Relaxed point defects in SiC (R3m)

Each is one defect in a periodic cell, named by the atoms that it adds and removes. Nearby atoms may have rearranged, and its site needn't be the most stable one. Unless it was free, the lattice is the bulk crystal's, which may come from another functional.

One Si vacancy (C72Si71, charge -1, atomic moments summing to 1.6 μB), relaxed in r2SCAN:
143
Lattice="-4.6185 -7.9994 0 4.6185 -7.9994 0 1.5395 0.8888 20.1368" pbc="T T T"
C 1.536 -13.333 1.863
C -0.004 -10.665 1.859
C 3.074 -10.672 1.873
C -1.546 -7.997 1.862
C 1.527 -7.994 1.872
C 4.618 -7.996 1.874
C -0.006 -5.332 1.862
C 3.074 -5.333 1.86
C 1.534 -2.665 1.861
Si -0.008 -12.443 2.488
Si -1.548 -9.776 2.487
Si 1.531 -9.775 2.489
Si -3.088 -7.11 2.493
Si -0.012 -7.109 2.492
Si 3.068 -7.112 2.491
Si -1.549 -4.445 2.493
Si 1.53 -4.444 2.488
Si -0.011 -1.777 2.491
C -0.015 -12.444 4.386
C -1.555 -9.778 4.385
C 1.523 -9.778 4.389
C -3.094 -7.111 4.39
C -0.017 -7.11 4.389
C 3.063 -7.111 4.39
C -1.555 -4.447 4.39
C 1.525 -4.445 4.386
C -0.015 -1.778 4.39
Si 1.528 -13.333 5.011
Si -0.011 -10.667 5.011
Si 3.067 -10.667 5.011
Si -1.551 -8 5.011
Si 1.527 -7.999 5.011
Si 4.607 -8 5.012
Si -0.011 -5.333 5.012
Si 3.068 -5.333 5.011
Si 1.529 -2.667 5.011
C 1.53 -13.332 6.899
C -0.009 -10.666 6.899
C 3.07 -10.666 6.9
C -1.549 -8 6.899
C 1.53 -8 6.9
C 4.61 -8 6.902
C -0.009 -5.333 6.899
C 3.07 -5.332 6.9
C 1.531 -2.667 6.899
Si -0.005 -14.221 7.528
Si -1.545 -11.554 7.529
Si 1.534 -11.555 7.527
Si -3.084 -8.889 7.528
Si -0.006 -8.888 7.528
Si 3.073 -8.888 7.528
Si -1.545 -6.222 7.526
Si 1.534 -6.222 7.528
Si -0.005 -3.555 7.527
C -0.004 -14.22 9.413
C -1.544 -11.554 9.414
C 1.535 -11.555 9.412
C -3.082 -8.888 9.413
C -0.004 -8.888 9.413
C 3.075 -8.888 9.413
C -1.544 -6.222 9.41
C 1.535 -6.221 9.412
C -0.004 -3.554 9.411
Si 0 -12.442 10.045
Si -1.54 -9.776 10.046
Si 1.538 -9.777 10.044
Si -3.079 -7.11 10.044
Si -0.001 -7.109 10.042
Si 3.079 -7.11 10.043
Si -1.539 -4.444 10.042
Si 1.538 -4.443 10.043
Si 0 -1.777 10.043
C 0.001 -12.442 11.928
C -1.538 -9.777 11.929
C 1.54 -9.776 11.926
C -3.078 -7.11 11.925
C 0.001 -7.109 11.922
C 3.08 -7.11 11.924
C -1.537 -4.444 11.921
C 1.54 -4.444 11.923
C 0.001 -1.776 11.924
Si 1.547 -13.331 12.559
Si 0.006 -10.665 12.566
Si 3.085 -10.666 12.558
Si -1.533 -7.997 12.559
Si 1.544 -7.997 12.56
Si 4.622 -7.998 12.562
Si 0.005 -5.332 12.559
Si 3.082 -5.332 12.56
Si 1.543 -2.667 12.559
C 1.553 -13.332 14.433
C 0.01 -10.665 14.448
C 3.092 -10.667 14.431
C -1.527 -7.996 14.434
C 1.549 -7.996 14.432
C 4.628 -7.997 14.444
C 0.01 -5.333 14.441
C 3.085 -5.333 14.434
C 1.547 -2.67 14.434
Si 1.558 -11.555 15.083
Si 0.016 -8.883 15.085
Si 3.096 -8.886 15.091
Si -1.529 -6.222 15.076
Si 1.555 -6.224 15.077
Si 4.632 -6.224 15.087
Si 0.011 -3.553 15.076
Si 3.089 -3.557 15.086
Si 1.548 -0.886 15.081
C 2.981 -8.954 16.918
C 4.636 -6.068 16.914
C 1.699 -0.97 16.909
C 1.562 -11.559 16.973
C 0.012 -8.879 16.974
C -1.518 -6.217 16.967
C 1.554 -6.221 16.968
C 0.015 -3.558 16.968
C 3.087 -3.556 16.976
Si 1.551 -13.352 17.6
Si 0.012 -10.665 17.586
Si 3.107 -10.648 17.597
Si -1.541 -7.988 17.599
Si 1.571 -7.997 17.593
Si 0.014 -5.332 17.588
Si 3.096 -5.342 17.591
Si 1.542 -2.66 17.594
C 1.55 -13.332 19.487
C 0.006 -10.664 19.481
C 3.088 -10.67 19.486
C -1.533 -7.995 19.487
C 1.542 -7.995 19.483
C 0.006 -5.332 19.482
C 3.082 -5.329 19.484
C 1.544 -2.668 19.485
C 4.623 -7.998 19.66
Si 0.002 -12.445 20.102
Si -1.541 -9.775 20.102
Si 1.544 -9.775 20.1
Si -3.077 -7.109 20.1
Si 0.001 -7.11 20.105
Si 3.076 -7.107 20.097
Si -1.538 -4.443 20.105
Si 1.541 -4.443 20.104
Si 0.001 -1.778 20.098

One interstitial C atom (C73Si72, charge +2), loosely relaxed in r2SCAN:
145
Lattice="-4.6185 -7.9994 0 4.6185 -7.9994 0 1.5395 0.8888 20.1368" pbc="T T T"
C 1.514 -13.342 1.843
C -0.022 -10.677 1.847
C 3.047 -10.687 1.833
C -1.561 -8.013 1.844
C 1.504 -8.012 1.834
C -0.022 -5.343 1.849
C 3.056 -5.332 1.834
C 1.529 -2.685 1.832
C 4.59 -8.015 1.857
Si -3.092 -7.114 2.441
Si 3.021 -7.102 2.41
Si -0.025 -1.829 2.408
Si -0.027 -12.453 2.465
Si -1.564 -9.791 2.464
Si 1.512 -9.789 2.46
Si -0.033 -7.119 2.464
Si -1.568 -4.462 2.465
Si 1.512 -4.456 2.468
C 2.987 -7.095 4.313
C -0.037 -1.857 4.308
C -0.036 -12.457 4.374
C -1.575 -9.791 4.373
C 1.503 -9.789 4.37
C -3.129 -7.133 4.364
C -0.055 -7.12 4.369
C -1.583 -4.473 4.371
C 1.507 -4.456 4.382
Si 4.531 -8.048 4.622
Si 1.498 -13.346 4.988
Si -0.031 -10.679 4.991
Si 3.032 -10.702 4.972
Si -1.576 -8.021 4.985
Si 1.477 -8.012 4.97
Si -0.032 -5.345 4.995
Si 3.053 -5.336 4.989
Si 1.52 -2.68 4.986
C 4.161 -8.26 6.445
C 1.548 -13.315 6.889
C -0.022 -10.674 6.892
C 3.047 -10.718 6.878
C -1.522 -7.992 6.886
C 1.473 -7.989 6.876
C -0.007 -5.33 6.889
C 3.072 -5.35 6.9
C 1.519 -2.658 6.898
C 5.005 -7.771 7.266
Si -1.55 -11.56 7.537
Si 1.52 -11.56 7.535
Si -0.015 -8.903 7.538
Si -1.53 -6.212 7.539
Si 1.52 -6.22 7.541
Si -0.014 -3.564 7.54
Si 2.837 -9.025 7.557
Si 0.025 -13.98 7.666
Si -2.859 -8.986 7.66
C -1.543 -11.555 9.421
C 1.534 -11.552 9.417
C -0.001 -8.892 9.418
C 3.084 -8.882 9.389
C -1.544 -6.223 9.414
C 1.532 -6.222 9.413
C -0.006 -3.558 9.412
C -0.004 -14.188 9.489
C -3.054 -8.902 9.483
Si -0.001 -12.411 10.103
Si -1.511 -9.795 10.101
Si 1.537 -9.78 10.068
Si -3.063 -7.1 10.086
Si -0.001 -7.11 10.058
Si 3.066 -7.1 10.06
Si -1.54 -4.445 10.058
Si 1.535 -4.446 10.059
Si 0.002 -1.793 10.058
C 1.543 -9.776 11.934
C -3.077 -7.11 11.945
C 0 -7.113 11.93
C 3.078 -7.114 11.928
C -1.541 -4.445 11.93
C 1.539 -4.445 11.93
C -0.003 -1.777 11.927
C 0.001 -12.434 11.957
C -1.53 -9.782 11.956
Si 1.546 -13.331 12.576
Si 0.011 -10.663 12.59
Si 3.085 -10.668 12.568
Si -1.533 -7.998 12.576
Si 1.543 -7.998 12.569
Si 4.621 -8.001 12.567
Si 0.002 -5.334 12.565
Si 3.08 -5.334 12.571
Si 1.541 -2.669 12.57
C 1.543 -13.335 14.447
C 3.082 -10.67 14.442
C -1.536 -8.003 14.447
C 1.542 -8.003 14.443
C 4.619 -8.004 14.441
C 0.003 -5.337 14.441
C 3.081 -5.337 14.444
C 1.541 -2.671 14.443
C 0.006 -10.668 14.455
Si 1.548 -11.56 15.08
Si 0.006 -8.89 15.08
Si 3.084 -8.892 15.075
Si -1.533 -6.225 15.076
Si 1.544 -6.226 15.076
Si 4.624 -6.227 15.074
Si 0.005 -3.56 15.076
Si 3.084 -3.559 15.077
Si 1.544 -0.892 15.074
C 1.548 -11.56 16.964
C 0.008 -8.893 16.964
C 3.084 -8.895 16.962
C -1.532 -6.227 16.963
C 1.547 -6.227 16.963
C 4.625 -6.228 16.962
C 0.007 -3.561 16.962
C 3.086 -3.56 16.962
C 1.547 -0.895 16.962
Si 1.542 -13.339 17.579
Si 0.003 -10.672 17.579
Si 3.081 -10.673 17.581
Si -1.538 -8.005 17.58
Si 1.541 -8.005 17.581
Si 4.62 -8.006 17.578
Si 0.002 -5.339 17.583
Si 3.081 -5.339 17.581
Si 1.541 -2.673 17.581
C 1.532 -13.341 19.47
C -0.003 -10.673 19.464
C 3.07 -10.676 19.468
C -1.546 -8.008 19.471
C 1.531 -8.008 19.468
C 4.612 -8.008 19.47
C -0.006 -5.341 19.472
C 3.073 -5.34 19.47
C 1.534 -2.675 19.47
Si 3.067 -12.452 20.083
Si 1.528 -9.785 20.085
Si 4.603 -9.79 20.076
Si -0.011 -7.12 20.084
Si 3.063 -7.121 20.077
Si 6.146 -7.12 20.079
Si 1.529 -4.452 20.087
Si 4.607 -4.447 20.077
Si 3.073 -1.79 20.076

One interstitial C atom (C73Si72, charge +4), loosely relaxed in r2SCAN:
145
Lattice="-4.6185 -7.9994 0 4.6185 -7.9994 0 1.5395 0.8888 20.1368" pbc="T T T"
C 4.628 -7.991 1.849
C 0.011 -5.323 1.845
C 1.542 -13.329 1.855
C 0.012 -10.655 1.884
C 3.099 -10.665 1.88
C -1.539 -7.993 1.855
C 1.547 -7.978 1.88
C 3.091 -5.317 1.851
C 1.556 -2.66 1.852
Si 1.555 -9.763 2.276
Si -0.026 -7.09 2.44
Si 3.107 -7.085 2.444
Si -1.539 -4.468 2.44
Si 0.032 -1.758 2.445
Si 0.008 -12.444 2.47
Si -1.542 -9.761 2.47
Si -3.08 -7.105 2.469
Si 1.546 -4.436 2.458
C 0.002 -12.436 4.38
C -1.543 -9.765 4.382
C -3.096 -7.111 4.386
C -0.05 -7.082 4.357
C 3.093 -7.081 4.357
C -1.547 -4.488 4.357
C 1.533 -4.44 4.375
C 0.023 -1.769 4.359
C 1.576 -9.748 4.706
Si 3.203 -10.76 4.847
Si 1.514 -7.835 4.845
Si 1.525 -13.344 5.007
Si -1.564 -7.996 5.007
Si 4.618 -7.994 5.005
Si 0.004 -5.324 4.983
Si 3.075 -5.315 4.991
Si 1.547 -2.669 4.991
Si -0.104 -10.717 5.056
C 1.994 -9.507 6.111
C 2.887 -10.489 6.798
C 1.598 -8.244 6.795
C 1.541 -13.325 6.896
C -0.107 -10.725 6.931
C -1.54 -7.995 6.895
C 4.647 -7.978 6.905
C 3.061 -5.374 6.884
C -0.022 -5.341 6.879
C 1.495 -2.658 6.885
Si 0.006 -14.21 7.56
Si -1.611 -11.596 7.578
Si 1.415 -11.605 7.591
Si -0.117 -8.968 7.592
Si -3.069 -8.886 7.56
Si -1.557 -6.228 7.559
Si 1.538 -6.149 7.569
Si 0.066 -3.591 7.569
Si 3.227 -8.802 7.703
C -0.005 -14.22 9.422
C -1.567 -11.57 9.431
C 1.528 -11.55 9.426
C -3.081 -8.892 9.422
C -0.004 -8.897 9.426
C 1.528 -6.256 9.402
C -1.548 -6.225 9.418
C -0.037 -3.546 9.401
C 3.084 -8.885 9.486
Si -0.018 -12.451 10.082
Si -1.556 -9.79 10.083
Si 1.529 -9.783 10.091
Si -3.08 -7.112 10.076
Si -0.021 -7.12 10.074
Si 3.088 -7.094 10.098
Si -1.558 -4.457 10.073
Si 1.527 -4.452 10.072
Si 0.019 -1.779 10.098
C -0.002 -12.443 11.939
C -1.538 -9.781 11.94
C 1.538 -9.779 11.942
C -3.08 -7.112 11.936
C -0.001 -7.115 11.932
C 3.077 -7.107 11.946
C 1.526 -4.453 11.93
C -1.543 -4.444 11.931
C 0.003 -1.783 11.946
Si 1.542 -13.334 12.577
Si 0.004 -10.667 12.583
Si 3.082 -10.669 12.58
Si -1.537 -8.001 12.577
Si 1.541 -8 12.579
Si 4.626 -7.999 12.58
Si -0.006 -5.339 12.576
Si 3.081 -5.332 12.579
Si 1.544 -2.67 12.579
C 1.549 -13.331 14.447
C 3.089 -10.666 14.448
C -1.529 -8 14.447
C 1.549 -7.998 14.448
C 4.628 -7.999 14.448
C 0.007 -5.333 14.446
C 3.086 -5.329 14.448
C 1.551 -2.669 14.448
C 0.009 -10.665 14.451
Si 1.554 -11.553 15.078
Si 0.014 -8.887 15.078
Si 3.092 -8.887 15.077
Si -1.527 -6.221 15.077
Si 1.551 -6.22 15.077
Si 4.632 -6.22 15.077
Si 0.013 -3.556 15.077
Si 3.094 -3.554 15.081
Si 1.553 -0.888 15.076
C 1.562 -11.551 16.969
C 0.022 -8.883 16.969
C 3.101 -8.884 16.969
C -1.518 -6.218 16.967
C 1.562 -6.217 16.968
C 4.641 -6.217 16.968
C 0.023 -3.552 16.969
C 3.103 -3.55 16.974
C 1.562 -0.885 16.967
Si 1.558 -13.329 17.578
Si 0.022 -10.66 17.578
Si 3.098 -10.663 17.573
Si -1.521 -7.995 17.577
Si 1.557 -7.994 17.573
Si 4.637 -7.995 17.572
Si 0.017 -5.33 17.578
Si 3.098 -5.33 17.576
Si 1.557 -2.661 17.576
C 1.555 -13.326 19.476
C 0.019 -10.658 19.482
C 3.096 -10.661 19.482
C -1.523 -7.994 19.476
C 1.555 -7.991 19.481
C 4.635 -7.993 19.481
C 0.015 -5.327 19.478
C 3.096 -5.322 19.481
C 1.561 -2.661 19.482
Si 0.017 -12.435 20.082
Si -1.523 -9.767 20.082
Si 1.553 -9.769 20.064
Si -3.062 -7.102 20.076
Si 0.006 -7.103 20.08
Si 3.09 -7.1 20.056
Si -1.529 -4.444 20.08
Si 1.55 -4.439 20.076
Si 0.016 -1.774 20.056

One interstitial C atom (C73Si72, charge -2), loosely relaxed in r2SCAN:
145
Lattice="-4.6185 -7.9994 0 4.6185 -7.9994 0 1.5395 0.8888 20.1368" pbc="T T T"
C 1.519 -13.328 1.849
C -0.019 -10.662 1.85
C 3.054 -10.665 1.85
C -1.556 -7.995 1.854
C 1.521 -7.996 1.855
C 4.601 -8.005 1.876
C -0.02 -5.328 1.856
C 3.056 -5.331 1.866
C 1.513 -2.658 1.877
Si -0.022 -12.438 2.477
Si -1.56 -9.774 2.479
Si 1.514 -9.777 2.477
Si -3.101 -7.103 2.478
Si -0.022 -7.105 2.478
Si 3.056 -7.108 2.485
Si -1.568 -4.439 2.477
Si 1.514 -4.439 2.487
Si -0.033 -1.779 2.491
C -0.029 -12.436 4.377
C -1.568 -9.769 4.376
C 1.51 -9.769 4.376
C -3.107 -7.102 4.375
C -0.027 -7.102 4.373
C 3.05 -7.103 4.379
C -1.569 -4.437 4.376
C 1.511 -4.437 4.381
C -0.033 -1.772 4.384
Si 1.515 -13.325 5.001
Si -0.025 -10.658 5.002
Si 3.053 -10.659 5.004
Si -1.562 -7.99 4.995
Si 1.516 -7.991 5.001
Si 4.595 -7.991 5.002
Si -0.024 -5.325 5.001
Si 3.056 -5.325 5.005
Si 1.515 -2.658 5.003
C 1.522 -13.322 6.886
C -0.019 -10.653 6.886
C 3.06 -10.655 6.887
C -1.552 -7.984 6.872
C 1.522 -7.985 6.883
C 4.603 -7.986 6.884
C -0.015 -5.322 6.884
C 3.062 -5.32 6.891
C 1.524 -2.653 6.886
Si -0.012 -14.21 7.523
Si -1.553 -11.541 7.524
Si 1.525 -11.543 7.519
Si -3.082 -8.87 7.507
Si -0.013 -8.872 7.516
Si 3.065 -8.874 7.516
Si -1.549 -6.21 7.517
Si 1.527 -6.209 7.525
Si -0.013 -3.544 7.517
C -0.004 -14.209 9.404
C -1.546 -11.538 9.405
C 1.53 -11.542 9.395
C -3.066 -8.863 9.373
C -0.006 -8.868 9.389
C 3.074 -8.873 9.391
C -1.541 -6.207 9.391
C 1.535 -6.206 9.406
C -0.006 -3.539 9.393
Si -0.003 -12.43 10.044
Si -1.535 -9.755 10.04
Si 1.53 -9.762 10.024
Si -3.07 -7.095 10.04
Si -0.003 -7.096 10.041
Si 3.08 -7.099 10.045
Si -1.546 -4.434 10.028
Si 1.536 -4.425 10.046
Si 0.025 -1.747 10
C 0.054 -1.732 11.837
C -0.008 -12.435 11.921
C -1.525 -9.758 11.917
C 1.535 -9.769 11.893
C -3.064 -7.089 11.915
C 0.008 -7.093 11.919
C 3.084 -7.101 11.924
C -1.548 -4.43 11.902
C 1.538 -4.424 11.925
Si 3.141 -10.616 12.443
Si 1.536 -13.313 12.56
Si 0.009 -10.663 12.558
Si -1.526 -7.982 12.564
Si 1.553 -8 12.557
Si 4.638 -7.985 12.557
Si -0.003 -5.306 12.56
Si 3.076 -5.324 12.568
Si 1.549 -2.64 12.56
C 3.493 -10.414 14.157
C 1.493 -13.372 14.43
C -0.053 -10.679 14.427
C 1.549 -8.011 14.436
C 4.663 -7.942 14.434
C -0.009 -5.31 14.434
C 1.602 -2.646 14.442
C -1.511 -7.979 14.451
C 3.066 -5.332 14.454
Si 3.138 -8.85 15.049
Si 0.028 -8.914 15.082
Si -1.55 -6.181 15.082
Si 1.525 -6.227 15.069
Si 4.615 -6.237 15.075
Si 0.045 -3.52 15.056
Si 3.061 -3.544 15.078
Si 1.565 -0.871 15.069
Si 1.259 -11.72 15.236
C 2.732 -10.888 15.291
C 0.015 -8.907 16.983
C 3.12 -8.82 16.957
C -1.545 -6.205 16.984
C 1.534 -6.228 16.962
C 4.611 -6.24 16.977
C 0.088 -3.566 16.971
C 3.063 -3.553 16.976
C 1.556 -0.881 16.977
C 1.367 -11.659 17.125
Si 3.025 -10.7 17.226
Si -1.53 -7.994 17.587
Si 1.565 -8.006 17.577
Si 4.621 -8 17.604
Si 0.007 -5.31 17.581
Si 3.071 -5.337 17.583
Si 1.54 -2.663 17.606
Si 1.5 -13.375 17.656
Si -0.054 -10.678 17.655
C 3.058 -10.671 19.41
C 1.527 -13.363 19.532
C -0.036 -10.653 19.531
C -1.544 -7.997 19.49
C 1.535 -7.999 19.476
C 4.62 -8.002 19.497
C -0.008 -5.33 19.478
C 3.069 -5.332 19.482
C 1.533 -2.654 19.497
Si 3.062 -12.418 20.072
Si 1.546 -9.791 20.073
Si 4.571 -9.795 20.07
Si -0.007 -7.106 20.094
Si 3.07 -7.114 20.094
Si 6.147 -7.124 20.127
Si 1.523 -4.436 20.094
Si 4.603 -4.444 20.11
Si 3.055 -1.768 20.128

One interstitial C atom (C73Si72, charge +1, atomic moments summing to 0.6 μB), loosely relaxed in r2SCAN:
145
Lattice="-4.6185 -7.9994 0 4.6185 -7.9994 0 1.5395 0.8888 20.1368" pbc="T T T"
C 1.505 -13.335 1.842
C -0.034 -10.669 1.847
C 3.038 -10.679 1.833
C -1.578 -8.005 1.844
C 1.487 -8.009 1.825
C 4.573 -8.003 1.845
C -0.03 -5.338 1.847
C 3.044 -5.319 1.823
C 1.514 -2.673 1.832
Si 3 -7.09 2.408
Si -0.039 -1.809 2.426
Si -0.038 -12.446 2.468
Si -1.578 -9.782 2.472
Si 1.501 -9.782 2.466
Si -3.114 -7.109 2.455
Si -0.048 -7.115 2.471
Si -1.576 -4.455 2.469
Si 1.502 -4.444 2.474
C 2.95 -7.07 4.273
C -0.053 -1.824 4.313
C -0.043 -12.447 4.37
C -1.585 -9.783 4.375
C 1.496 -9.784 4.37
C -3.153 -7.12 4.369
C -0.073 -7.117 4.372
C -1.586 -4.467 4.364
C 1.496 -4.437 4.383
Si 4.478 -8.003 4.693
Si 1.495 -13.335 4.994
Si -0.039 -10.672 4.998
Si 3.031 -10.697 4.981
Si -1.601 -8.014 5.002
Si 1.47 -8.002 4.972
Si -0.036 -5.339 4.997
Si 3.043 -5.33 4.985
Si 1.501 -2.657 4.999
C 4.148 -8.264 6.455
C 1.569 -13.291 6.882
C 3.039 -10.751 6.878
C -0.022 -10.676 6.896
C -1.529 -8.002 6.9
C 1.481 -8.005 6.877
C 3.088 -5.356 6.895
C 0.005 -5.341 6.888
C 1.515 -2.656 6.911
C 5.027 -7.771 7.306
Si -1.549 -11.565 7.533
Si 1.525 -11.565 7.529
Si 2.891 -9.046 7.519
Si -0.014 -8.903 7.533
Si -1.529 -6.216 7.53
Si 1.54 -6.237 7.529
Si -0.014 -3.573 7.534
Si 0.069 -14.016 7.626
Si -2.9 -8.971 7.697
C -1.531 -11.565 9.423
C 1.541 -11.558 9.418
C 0.012 -8.902 9.42
C 3.1 -8.899 9.379
C -1.536 -6.23 9.413
C 1.545 -6.232 9.407
C 0.002 -3.568 9.413
C 0.013 -14.192 9.477
C -3.019 -8.927 9.526
Si 0.01 -7.12 10.046
Si 3.088 -7.112 10.037
Si -1.534 -4.452 10.049
Si 1.546 -4.456 10.048
Si 0.011 -12.425 10.092
Si -1.494 -9.806 10.11
Si 1.554 -9.786 10.056
Si -3.055 -7.116 10.082
Si 0.019 -1.799 10.056
C 1.553 -9.783 11.932
C -3.066 -7.115 11.95
C 0.008 -7.118 11.926
C 3.089 -7.122 11.92
C -1.533 -4.451 11.929
C 1.547 -4.453 11.926
C 0.006 -1.787 11.932
C 0.011 -12.441 11.956
C -1.511 -9.795 11.969
Si 1.554 -13.337 12.573
Si 0.023 -10.672 12.589
Si 3.093 -10.675 12.564
Si -1.522 -8.007 12.572
Si 1.553 -8.005 12.558
Si 4.63 -8.008 12.561
Si 0.01 -5.34 12.558
Si 3.089 -5.341 12.56
Si 1.553 -2.677 12.565
C 1.549 -13.338 14.448
C 3.088 -10.674 14.443
C -1.53 -8.004 14.447
C 1.548 -8.005 14.438
C 4.626 -8.006 14.44
C 0.008 -5.339 14.438
C 3.086 -5.341 14.439
C 1.547 -2.675 14.442
C 0.016 -10.672 14.458
Si 1.554 -11.562 15.081
Si 0.012 -8.892 15.077
Si 3.089 -8.894 15.071
Si -1.528 -6.227 15.076
Si 1.549 -6.228 15.071
Si 4.628 -6.228 15.073
Si 0.01 -3.563 15.074
Si 3.09 -3.562 15.073
Si 1.55 -0.896 15.073
C 1.548 -11.56 16.964
C 0.006 -8.891 16.96
C 3.085 -8.893 16.96
C -1.531 -6.225 16.964
C 1.546 -6.227 16.96
C 4.625 -6.226 16.961
C 0.006 -3.56 16.962
C 3.086 -3.56 16.96
C 1.546 -0.894 16.961
Si 1.541 -13.338 17.583
Si 0.002 -10.668 17.578
Si 3.079 -10.671 17.583
Si -1.539 -8.003 17.582
Si 1.538 -8.005 17.58
Si 4.619 -8.004 17.582
Si 0.002 -5.337 17.585
Si 3.079 -5.337 17.581
Si 1.541 -2.672 17.582
C 1.525 -13.335 19.469
C -0.012 -10.666 19.459
C 3.063 -10.67 19.467
C -1.555 -8.003 19.469
C 1.521 -8.005 19.463
C 4.602 -8.004 19.468
C -0.012 -5.337 19.472
C 3.066 -5.337 19.467
C 1.527 -2.671 19.469
Si 3.06 -12.447 20.089
Si 1.519 -9.78 20.09
Si 4.596 -9.785 20.083
Si -0.02 -7.116 20.089
Si 3.051 -7.118 20.079
Si 6.137 -7.114 20.084
Si 1.523 -4.448 20.092
Si 4.599 -4.438 20.078
Si 3.065 -1.783 20.083

One interstitial C atom (C73Si72, charge +3, atomic moments summing to 0.6 μB), relaxed in r2SCAN:
145
Lattice="-4.6185 -7.9994 0 4.6185 -7.9994 0 1.5395 0.8888 20.1368" pbc="T T T"
C 0.011 -5.323 1.849
C 1.545 -13.327 1.857
C 3.101 -10.66 1.881
C 0.026 -10.647 1.9
C -1.536 -7.992 1.857
C 1.553 -7.978 1.881
C 4.63 -7.99 1.853
C 3.093 -5.314 1.853
C 1.56 -2.659 1.854
Si 1.571 -9.754 2.386
Si -0.018 -7.092 2.449
Si -1.537 -4.461 2.449
Si 0.01 -12.44 2.481
Si -1.537 -9.761 2.481
Si -3.078 -7.104 2.476
Si 3.106 -7.082 2.453
Si 1.547 -4.435 2.466
Si 0.033 -1.762 2.454
C -0.004 -12.44 4.383
C -1.547 -9.768 4.384
C -3.096 -7.112 4.387
C -0.049 -7.089 4.361
C 3.09 -7.084 4.361
C -1.553 -4.483 4.361
C 1.531 -4.441 4.377
C 0.02 -1.771 4.362
C 1.55 -9.763 4.633
Si 3.196 -10.753 4.865
Si 1.519 -7.843 4.863
Si 1.519 -13.344 5.013
Si -1.566 -8.001 5.013
Si 4.612 -7.997 5.009
Si 0 -5.326 4.988
Si 3.079 -5.315 4.996
Si 1.549 -2.667 4.996
Si -0.083 -10.706 5.051
C 2.106 -9.438 6.047
C 2.899 -10.543 6.819
C 1.556 -8.201 6.82
C 1.533 -13.331 6.898
C -0.084 -10.709 6.923
C -1.547 -7.998 6.898
C 4.637 -7.985 6.904
C 3.066 -5.36 6.885
C -0.023 -5.341 6.875
C 1.506 -2.658 6.885
Si -1.559 -6.229 7.55
Si 1.549 -6.191 7.535
Si 0.032 -3.56 7.536
Si 0.005 -14.211 7.552
Si -1.595 -11.585 7.563
Si 1.439 -11.594 7.574
Si -3.07 -8.887 7.552
Si -0.089 -8.949 7.575
Si 3.208 -8.812 7.675
C -0.011 -14.225 9.419
C -1.569 -11.571 9.424
C 1.519 -11.558 9.425
C -3.088 -8.895 9.42
C -0.015 -8.902 9.425
C 1.525 -6.26 9.389
C -1.551 -6.227 9.415
C -0.042 -3.547 9.389
C 3.073 -8.89 9.469
Si 1.52 -4.457 10.048
Si -0.021 -12.452 10.072
Si -1.556 -9.792 10.073
Si 1.518 -9.789 10.078
Si -3.085 -7.114 10.066
Si -0.021 -7.124 10.063
Si 3.079 -7.099 10.084
Si -1.562 -4.456 10.062
Si 0.01 -1.784 10.084
C -0.008 -12.445 11.937
C -1.544 -9.785 11.937
C 1.534 -9.781 11.938
C -3.082 -7.114 11.933
C -0.004 -7.117 11.93
C 3.073 -7.111 11.941
C 1.524 -4.454 11.92
C -1.546 -4.446 11.929
C -0.002 -1.785 11.94
Si 1.538 -13.335 12.57
Si -0.001 -10.67 12.577
Si 3.078 -10.671 12.573
Si -1.54 -8.005 12.57
Si 1.538 -8.002 12.573
Si 4.622 -8.001 12.573
Si -0.007 -5.34 12.568
Si 3.076 -5.333 12.572
Si 1.541 -2.674 12.572
C 1.547 -13.332 14.445
C 3.087 -10.667 14.447
C -1.531 -8 14.445
C 1.547 -7.999 14.447
C 4.626 -8 14.447
C 0.006 -5.334 14.444
C 3.083 -5.331 14.447
C 1.548 -2.671 14.447
C 0.008 -10.666 14.45
Si 1.552 -11.555 15.079
Si 0.012 -8.888 15.079
Si 3.091 -8.888 15.077
Si -1.529 -6.222 15.077
Si 1.55 -6.221 15.078
Si 4.63 -6.221 15.076
Si 0.011 -3.557 15.078
Si 3.093 -3.554 15.082
Si 1.552 -0.889 15.076
C 1.563 -11.551 16.971
C 0.023 -8.883 16.971
C 3.101 -8.884 16.97
C -1.517 -6.218 16.967
C 1.562 -6.217 16.971
C 4.64 -6.218 16.969
C 0.023 -3.552 16.971
C 3.104 -3.55 16.977
C 1.562 -0.885 16.969
Si 1.559 -13.328 17.582
Si 0.024 -10.658 17.587
Si 3.098 -10.662 17.583
Si -1.521 -7.994 17.582
Si 1.558 -7.995 17.583
Si 4.637 -7.995 17.581
Si 0.017 -5.33 17.584
Si 3.098 -5.33 17.584
Si 1.557 -2.661 17.584
C 1.556 -13.325 19.478
C 0.025 -10.654 19.489
C 3.099 -10.66 19.487
C -1.522 -7.993 19.478
C 1.558 -7.99 19.487
C 4.637 -7.992 19.485
C 0.017 -5.326 19.481
C 3.099 -5.324 19.486
C 1.561 -2.658 19.486
Si 0.019 -12.433 20.09
Si -1.52 -9.767 20.09
Si 1.562 -9.764 20.09
Si -3.061 -7.101 20.085
Si 0.008 -7.102 20.088
Si 3.094 -7.102 20.078
Si -1.528 -4.442 20.088
Si 1.553 -4.437 20.084
Si 0.016 -1.77 20.078
